Relaxed structures from a DFT study of the etch step (*Si)2(*SiH)Si(OH) + HF(g) + HF(g) → (*Si)2SiF(OH) + *SiH2 + HF(g) (HF breaking the Si-Si dimer bond, with a second HF as the proton's relay) on Si(100)-(2×1), with one OH and one H on each dimer, and every OH on the same side of the row

They can include metastable forms and reference structures, such as a clean host or a free molecule. Learned potentials proposed many of the starting structures, and made any amorphous part.

A slab (F2H26O4Si56), relaxed in r2SCAN+rVV10 with the first 32 atoms held:
88
Lattice="10.8715 0 0 0 10.8715 0 0 0 27.5" pbc="T T F"
H 0.806 0.806 6.005
H 6.239 0.804 6
H 1.912 1.912 6.005
H 7.35 1.914 6
H 3.524 3.524 6.005
H 8.957 3.522 6
H 4.63 4.63 6.005
H 10.068 4.632 6
H 0.804 6.239 6
H 6.242 6.242 6.005
H 7.348 7.348 6.005
H 1.914 7.35 6
H 3.522 8.957 6
H 8.959 8.959 6.005
H 4.632 10.068 6
H 10.066 10.066 6.005
Si 0 0 6.928
Si 5.436 0 6.928
Si 2.718 2.718 6.928
Si 8.154 2.718 6.928
Si 0 5.436 6.928
Si 5.436 5.436 6.928
Si 2.718 8.154 6.928
Si 8.154 8.154 6.928
Si 4.077 1.359 8.287
Si 9.513 1.359 8.287
Si 1.359 4.077 8.287
Si 6.795 4.077 8.287
Si 4.077 6.795 8.287
Si 9.513 6.795 8.287
Si 1.359 9.513 8.287
Si 6.795 9.513 8.287
Si 8.128 0.022 9.645
Si 5.455 2.688 9.643
Si 10.852 2.741 9.645
Si 8.185 5.416 9.64
Si 2.694 5.455 9.643
Si 0.014 8.129 9.644
Si 5.413 8.181 9.642
Si 2.741 10.859 9.644
Si 1.364 1.368 10.931
Si 4.065 4.06 10.919
Si 6.808 6.805 10.909
Si 9.5 9.507 10.925
Si 6.79 1.354 11.085
Si 9.52 4.08 11.081
Si 1.351 6.789 11.076
Si 4.082 9.526 11.077
Si 5.472 5.403 12.189
Si 0.016 10.85 12.222
Si 2.718 2.717 12.281
Si 8.145 8.155 12.266
Si 2.71 8.163 12.447
Si 5.434 0.002 12.503
Si 8.163 2.711 12.465
Si 0.006 5.432 12.496
Si 4.17 6.716 13.613
Si 9.596 1.271 13.684
Si 6.735 4.137 13.711
Si 9.446 6.866 13.737
Si 1.298 9.582 13.724
Si 4.003 1.425 13.768
Si 1.416 4.002 13.787
Si 6.854 9.443 13.776
Si 3.276 4.962 14.88
Si 7.652 5.927 14.934
Si 5.902 7.6 14.923
Si 10.376 8.662 14.94
Si 2.209 0.486 14.976
Si 0.467 2.179 14.981
Si 4.958 3.225 14.956
Si 8.67 10.385 14.957
H 2.568 0.037 16.348
H 7.996 5.556 16.34
H 10.751 8.294 16.34
H 5.365 2.914 16.353
O 2.889 5.603 16.42
O 5.209 7.829 16.434
O 10.682 2.513 16.465
O 8.218 10.843 16.487
H 3.477 6.31 16.726
H 8.761 0.659 16.888
H 0.275 3.146 17.029
H 5.711 8.336 17.079
H 2.026 4.97 17.32
F 2.949 2.402 17.485
H 2.4 3.095 17.813
F 1.439 4.39 17.899

A slab (F2H26O4Si56), relaxed in r2SCAN+rVV10 with the first 32 atoms held:
88
Lattice="10.8715 0 0 0 10.8715 0 0 0 27.5" pbc="T T F"
H 0.806 0.806 6.005
H 6.239 0.804 6
H 1.912 1.912 6.005
H 7.35 1.914 6
H 3.524 3.524 6.005
H 8.957 3.522 6
H 4.63 4.63 6.005
H 10.068 4.632 6
H 0.804 6.239 6
H 6.242 6.242 6.005
H 7.348 7.348 6.005
H 1.914 7.35 6
H 3.522 8.957 6
H 8.959 8.959 6.005
H 4.632 10.068 6
H 10.066 10.066 6.005
Si 0 0 6.928
Si 5.436 0 6.928
Si 2.718 2.718 6.928
Si 8.154 2.718 6.928
Si 0 5.436 6.928
Si 5.436 5.436 6.928
Si 2.718 8.154 6.928
Si 8.154 8.154 6.928
Si 4.077 1.359 8.287
Si 9.513 1.359 8.287
Si 1.359 4.077 8.287
Si 6.795 4.077 8.287
Si 4.077 6.795 8.287
Si 9.513 6.795 8.287
Si 1.359 9.513 8.287
Si 6.795 9.513 8.287
Si 8.131 0.022 9.644
Si 5.454 2.693 9.644
Si 10.849 2.742 9.644
Si 8.178 5.416 9.642
Si 2.695 5.457 9.643
Si 0.018 8.13 9.643
Si 5.413 8.178 9.643
Si 2.741 10.854 9.642
Si 1.36 1.362 10.922
Si 4.068 4.07 10.924
Si 6.8 6.801 10.919
Si 9.506 9.507 10.923
Si 6.793 1.357 11.08
Si 9.515 4.081 11.079
Si 1.356 6.791 11.078
Si 4.081 9.52 11.078
Si 5.458 5.414 12.221
Si 0.016 10.851 12.228
Si 2.714 2.713 12.259
Si 8.153 8.151 12.258
Si 8.159 2.714 12.469
Si 0.003 5.434 12.487
Si 2.717 8.159 12.461
Si 5.442 10.869 12.488
Si 9.591 1.273 13.689
Si 4.008 1.424 13.736
Si 6.738 4.141 13.727
Si 4.167 6.729 13.671
Si 9.449 6.865 13.735
Si 1.297 9.576 13.73
Si 1.408 3.992 13.758
Si 6.863 9.441 13.756
Si 2.22 0.495 14.949
Si 4.943 3.22 14.94
Si 3.248 4.942 14.876
Si 7.659 5.933 14.945
Si 5.926 7.624 14.948
Si 10.374 8.66 14.945
Si 0.474 2.172 14.971
Si 8.666 10.381 14.952
H 2.587 0.119 16.347
H 8.016 5.562 16.347
H 10.745 8.292 16.345
H 5.284 2.885 16.354
O 2.772 5.43 16.441
O 10.746 2.461 16.485
O 5.31 7.923 16.465
O 8.191 10.824 16.48
H 8.746 0.612 16.911
H 3.44 5.895 16.967
H 0.487 2.858 17.125
H 5.866 8.406 17.085
H 2.188 4.46 17.281
F 1.875 3.751 17.922
H 3.253 4.276 18.882
F 3.985 4.847 18.993

A slab (F2H26O4Si56), relaxed in r2SCAN+rVV10 with the first 32 atoms held:
88
Lattice="10.8715 0 0 0 10.8715 0 0 0 27.5" pbc="T T F"
H 0.806 0.806 6.005
H 6.239 0.804 6
H 1.912 1.912 6.005
H 7.35 1.914 6
H 3.524 3.524 6.005
H 8.957 3.522 6
H 4.63 4.63 6.005
H 10.068 4.632 6
H 0.804 6.239 6
H 6.242 6.242 6.005
H 7.348 7.348 6.005
H 1.914 7.35 6
H 3.522 8.957 6
H 8.959 8.959 6.005
H 4.632 10.068 6
H 10.066 10.066 6.005
Si 0 0 6.928
Si 5.436 0 6.928
Si 2.718 2.718 6.928
Si 8.154 2.718 6.928
Si 0 5.436 6.928
Si 5.436 5.436 6.928
Si 2.718 8.154 6.928
Si 8.154 8.154 6.928
Si 4.077 1.359 8.287
Si 9.513 1.359 8.287
Si 1.359 4.077 8.287
Si 6.795 4.077 8.287
Si 4.077 6.795 8.287
Si 9.513 6.795 8.287
Si 1.359 9.513 8.287
Si 6.795 9.513 8.287
Si 8.129 0.021 9.644
Si 5.451 2.688 9.643
Si 10.851 2.742 9.646
Si 8.187 5.417 9.641
Si 2.693 5.456 9.643
Si 0.014 8.126 9.643
Si 5.414 8.179 9.642
Si 2.741 10.862 9.645
Si 1.366 1.375 10.933
Si 4.06 4.059 10.92
Si 6.811 6.806 10.911
Si 9.501 9.504 10.923
Si 6.79 1.355 11.08
Si 9.523 4.084 11.085
Si 1.347 6.784 11.078
Si 4.082 9.525 11.075
Si 5.478 5.394 12.185
Si 0.023 10.844 12.214
Si 2.702 2.736 12.294
Si 8.143 8.16 12.271
Si 2.71 8.159 12.441
Si 5.438 0.001 12.496
Si 8.161 2.713 12.46
Si 0.007 5.429 12.511
Si 4.171 6.707 13.595
Si 9.596 1.267 13.66
Si 4.005 1.428 13.746
Si 6.739 4.136 13.72
Si 9.444 6.87 13.741
Si 1.299 9.57 13.723
Si 1.406 4.009 13.835
Si 6.854 9.452 13.784
Si 4.948 3.221 14.946
Si 3.288 4.975 14.904
Si 7.648 5.934 14.94
Si 5.894 7.601 14.91
Si 10.373 8.664 14.946
Si 2.221 0.481 14.952
Si 0.459 2.141 14.983
Si 8.678 10.398 14.956
H 2.586 0.087 16.344
H 7.986 5.569 16.348
H 10.75 8.299 16.345
H 5.309 2.892 16.357
O 5.165 7.815 16.409
O 8.263 0.024 16.481
O 10.694 2.336 16.496
O 3.056 5.651 16.455
H 3.627 6.424 16.61
H 8.837 0.71 16.846
H 5.662 8.27 17.095
H 0.479 2.366 17.218
H 2.802 5.006 17.711
F 1.865 2.295 18.213
H 2.189 3.178 18.418
F 2.649 4.572 18.592

A slab (FH25O4Si56), relaxed in r2SCAN+rVV10 with the first 32 atoms held:
86
Lattice="10.8715 0 0 0 10.8715 0 0 0 27.5" pbc="T T F"
H 0.806 0.806 6.005
H 6.239 0.804 6
H 1.912 1.912 6.005
H 7.35 1.914 6
H 3.524 3.524 6.005
H 8.957 3.522 6
H 4.63 4.63 6.005
H 10.068 4.632 6
H 0.804 6.239 6
H 6.242 6.242 6.005
H 7.348 7.348 6.005
H 1.914 7.35 6
H 3.522 8.957 6
H 8.959 8.959 6.005
H 4.632 10.068 6
H 10.066 10.066 6.005
Si 0 0 6.928
Si 5.436 0 6.928
Si 2.718 2.718 6.928
Si 8.154 2.718 6.928
Si 0 5.436 6.928
Si 5.436 5.436 6.928
Si 2.718 8.154 6.928
Si 8.154 8.154 6.928
Si 4.077 1.359 8.287
Si 9.513 1.359 8.287
Si 1.359 4.077 8.287
Si 6.795 4.077 8.287
Si 4.077 6.795 8.287
Si 9.513 6.795 8.287
Si 1.359 9.513 8.287
Si 6.795 9.513 8.287
Si 8.13 0.025 9.641
Si 5.456 2.701 9.648
Si 10.869 2.732 9.644
Si 8.159 5.418 9.639
Si 2.694 5.461 9.646
Si 0.026 8.132 9.642
Si 5.419 8.157 9.643
Si 2.731 10.863 9.643
Si 4.074 4.084 10.932
Si 9.518 9.516 10.913
Si 1.383 1.379 10.965
Si 9.514 4.078 11.033
Si 6.77 6.764 10.958
Si 4.07 9.505 11.038
Si 6.796 1.363 11.077
Si 1.361 6.796 11.084
Si 8.163 8.138 12.218
Si 0.007 10.868 12.247
Si 2.761 2.746 12.305
Si 5.405 5.399 12.315
Si 8.183 2.735 12.444
Si 10.845 5.426 12.443
Si 5.419 10.847 12.431
Si 2.73 8.171 12.463
Si 9.567 1.285 13.721
Si 4.042 1.39 13.74
Si 1.371 4.007 13.724
Si 6.771 4.125 13.743
Si 9.442 6.862 13.713
Si 6.862 9.434 13.669
Si 1.294 9.577 13.727
Si 4.148 6.774 13.759
Si 2.225 0.49 14.942
Si 7.661 5.947 14.948
Si 10.357 8.667 14.914
Si 8.635 10.342 14.912
Si 0.488 2.18 14.952
Si 5.621 2.544 15.047
Si 2.644 5.491 15.023
Si 5.963 7.687 14.969
H 6.651 1.516 15.375
O 1.689 6.611 15.754
F 3.351 4.646 16.196
H 5.112 3.055 16.341
H 8.052 5.592 16.346
H 0.921 6.32 16.254
H 10.633 8.36 16.349
H 2.567 0.13 16.352
O 10.839 2.518 16.503
O 5.548 8.178 16.495
O 8.119 10.614 16.476
H 6.115 8.861 16.872
H 8.642 0.359 16.996
H 0.657 2.722 17.142

A slab (FH25O4Si56), relaxed in r2SCAN+rVV10 with the first 32 atoms held:
86
Lattice="10.8715 0 0 0 10.8715 0 0 0 27.5" pbc="T T F"
H 0.806 0.806 6.005
H 6.239 0.804 6
H 1.912 1.912 6.005
H 7.35 1.914 6
H 3.524 3.524 6.005
H 8.957 3.522 6
H 4.63 4.63 6.005
H 10.068 4.632 6
H 0.804 6.239 6
H 6.242 6.242 6.005
H 7.348 7.348 6.005
H 1.914 7.35 6
H 3.522 8.957 6
H 8.959 8.959 6.005
H 4.632 10.068 6
H 10.066 10.066 6.005
Si 0 0 6.928
Si 5.436 0 6.928
Si 2.718 2.718 6.928
Si 8.154 2.718 6.928
Si 0 5.436 6.928
Si 5.436 5.436 6.928
Si 2.718 8.154 6.928
Si 8.154 8.154 6.928
Si 4.077 1.359 8.287
Si 9.513 1.359 8.287
Si 1.359 4.077 8.287
Si 6.795 4.077 8.287
Si 4.077 6.795 8.287
Si 9.513 6.795 8.287
Si 1.359 9.513 8.287
Si 6.795 9.513 8.287
Si 8.127 0.027 9.642
Si -0.001 2.731 9.642
Si 5.455 2.701 9.649
Si 8.158 5.419 9.642
Si 2.694 5.46 9.647
Si 0.024 8.132 9.639
Si 5.422 8.154 9.643
Si 2.734 10.863 9.643
Si 4.073 4.084 10.935
Si 9.513 9.513 10.909
Si 1.389 1.383 10.963
Si 9.514 4.074 11.032
Si 6.764 6.761 10.966
Si 4.079 9.507 11.036
Si 6.793 1.365 11.081
Si 1.359 6.797 11.08
Si 0.004 0 12.23
Si 8.159 8.14 12.221
Si 2.761 2.748 12.312
Si 5.394 5.399 12.329
Si 8.179 2.739 12.446
Si 10.845 5.424 12.439
Si 5.42 10.847 12.44
Si 2.733 8.175 12.451
Si 9.575 1.285 13.709
Si 1.373 4.019 13.725
Si 9.436 6.85 13.706
Si 6.867 9.435 13.684
Si 1.304 9.594 13.704
Si 4.04 1.389 13.752
Si 6.767 4.125 13.755
Si 4.127 6.781 13.768
Si 2.213 0.502 14.95
Si 10.363 8.665 14.877
Si 8.646 10.354 14.921
Si 0.476 2.2 14.951
Si 5.672 2.49 15.043
Si 7.656 5.951 14.957
Si 5.952 7.685 14.972
Si 2.687 5.437 15.064
H 6.723 1.443 15.197
H 1.264 7.021 15.935
F 3.565 4.489 16.016
O 1.785 6.244 16.164
H 10.729 8.308 16.289
H 2.551 0.116 16.352
H 5.282 2.878 16.416
H 8.051 5.601 16.354
O 10.78 2.536 16.479
O 5.514 8.166 16.494
O 8.176 10.626 16.494
H 6.092 8.814 16.911
H 8.675 0.418 16.982
H 0.461 3.086 17.042

A slab (FH25O4Si56), relaxed in r2SCAN+rVV10 with the first 32 atoms held:
86
Lattice="10.8715 0 0 0 10.8715 0 0 0 27.5" pbc="T T F"
H 0.806 0.806 6.006
H 6.239 0.804 6
H 1.912 1.912 6.006
H 7.35 1.914 6
H 3.524 3.524 6.006
H 8.957 3.522 6
H 4.63 4.63 6.006
H 10.068 4.632 6
H 0.804 6.239 6
H 6.242 6.242 6.006
H 7.348 7.348 6.006
H 1.914 7.35 6
H 3.522 8.957 6
H 8.959 8.959 6.006
H 4.632 10.068 6
H 10.066 10.066 6.006
Si 0 0 6.928
Si 5.436 0 6.928
Si 2.718 2.718 6.928
Si 8.154 2.718 6.928
Si 0 5.436 6.928
Si 5.436 5.436 6.928
Si 2.718 8.154 6.928
Si 8.154 8.154 6.928
Si 4.077 1.359 8.287
Si 9.513 1.359 8.287
Si 1.359 4.077 8.287
Si 6.795 4.077 8.287
Si 4.077 6.795 8.287
Si 9.513 6.795 8.287
Si 1.359 9.513 8.287
Si 6.795 9.513 8.287
Si 8.129 0.025 9.644
Si 5.455 2.698 9.647
Si 10.87 2.733 9.644
Si 8.161 5.42 9.64
Si 2.693 5.461 9.646
Si 0.022 8.132 9.641
Si 5.422 8.156 9.644
Si 2.734 10.865 9.642
Si 4.072 4.081 10.929
Si 9.511 9.511 10.916
Si 1.386 1.381 10.964
Si 9.516 4.08 11.035
Si 6.775 6.767 10.961
Si 4.076 9.509 11.036
Si 6.793 1.364 11.08
Si 1.356 6.797 11.082
Si 8.161 8.14 12.237
Si 0.008 10.866 12.235
Si 2.759 2.748 12.311
Si 5.41 5.391 12.306
Si 8.18 2.739 12.442
Si 10.841 5.431 12.45
Si 2.728 8.177 12.448
Si 5.421 10.846 12.44
Si 9.572 1.282 13.7
Si 4.039 1.39 13.745
Si 1.365 4.012 13.729
Si 6.769 4.125 13.75
Si 4.143 6.772 13.727
Si 9.442 6.859 13.73
Si 6.865 9.442 13.696
Si 1.294 9.581 13.718
Si 2.215 0.496 14.943
Si 10.366 8.661 14.919
Si 8.657 10.353 14.921
Si 0.472 2.186 14.95
Si 5.645 2.516 15.045
Si 2.675 5.467 15.014
Si 7.653 5.95 14.959
Si 5.942 7.677 14.958
H 6.685 1.476 15.289
O 1.608 6.402 15.846
F 3.504 4.628 16.109
H 2.558 0.122 16.35
H 1.954 7.151 16.342
H 10.679 8.367 16.349
H 5.19 2.966 16.38
H 8.028 5.596 16.361
O 10.772 2.509 16.482
O 5.438 8.131 16.474
O 8.19 10.667 16.491
H 6.007 8.76 16.93
H 8.699 0.47 16.952
H 0.474 3.018 17.062

A slab (FH25O4Si56), relaxed in r2SCAN+rVV10 with the first 32 atoms held:
86
Lattice="10.8715 0 0 0 10.8715 0 0 0 27.5" pbc="T T F"
H 0.806 0.806 6.005
H 6.239 0.804 6
H 1.912 1.912 6.005
H 7.35 1.914 6
H 3.524 3.524 6.005
H 8.957 3.522 6
H 4.63 4.63 6.005
H 10.068 4.632 6
H 0.804 6.239 6
H 6.242 6.242 6.005
H 7.348 7.348 6.005
H 1.914 7.35 6
H 3.522 8.957 6
H 8.959 8.959 6.005
H 4.632 10.068 6
H 10.066 10.066 6.005
Si 0 0 6.928
Si 5.436 0 6.928
Si 2.718 2.718 6.928
Si 8.154 2.718 6.928
Si 0 5.436 6.928
Si 5.436 5.436 6.928
Si 2.718 8.154 6.928
Si 8.154 8.154 6.928
Si 4.077 1.359 8.287
Si 9.513 1.359 8.287
Si 1.359 4.077 8.287
Si 6.795 4.077 8.287
Si 4.077 6.795 8.287
Si 9.513 6.795 8.287
Si 1.359 9.513 8.287
Si 6.795 9.513 8.287
Si 8.13 0.025 9.642
Si 5.456 2.7 9.648
Si 10.869 2.732 9.643
Si 8.159 5.419 9.64
Si 2.694 5.461 9.646
Si 0.025 8.132 9.642
Si 5.419 8.157 9.643
Si 2.732 10.863 9.643
Si 4.074 4.084 10.931
Si 9.517 9.516 10.914
Si 1.383 1.379 10.965
Si 9.514 4.078 11.033
Si 6.77 6.765 10.959
Si 4.071 9.506 11.039
Si 6.795 1.363 11.078
Si 1.361 6.797 11.084
Si 8.161 8.141 12.221
Si 0.009 10.867 12.246
Si 2.76 2.747 12.306
Si 5.405 5.399 12.315
Si 8.182 2.736 12.443
Si 10.844 5.427 12.443
Si 5.419 10.847 12.433
Si 2.73 8.172 12.463
Si 9.569 1.286 13.716
Si 4.041 1.391 13.741
Si 1.369 4.009 13.724
Si 6.771 4.124 13.743
Si 9.442 6.862 13.713
Si 6.862 9.436 13.677
Si 1.294 9.577 13.728
Si 4.147 6.772 13.758
Si 2.224 0.491 14.943
Si 7.661 5.947 14.949
Si 10.356 8.667 14.914
Si 8.639 10.347 14.913
Si 0.487 2.181 14.952
Si 5.623 2.542 15.048
Si 2.646 5.489 15.023
Si 5.961 7.685 14.971
H 6.652 1.512 15.369
O 1.694 6.608 15.76
F 3.354 4.639 16.191
H 0.918 6.318 16.247
H 5.117 3.049 16.344
H 8.055 5.589 16.346
H 10.634 8.358 16.348
H 2.566 0.134 16.354
O 10.835 2.517 16.503
O 5.537 8.167 16.497
O 8.138 10.631 16.479
H 6.097 8.849 16.884
H 8.642 0.414 16.971
H 0.653 2.708 17.145
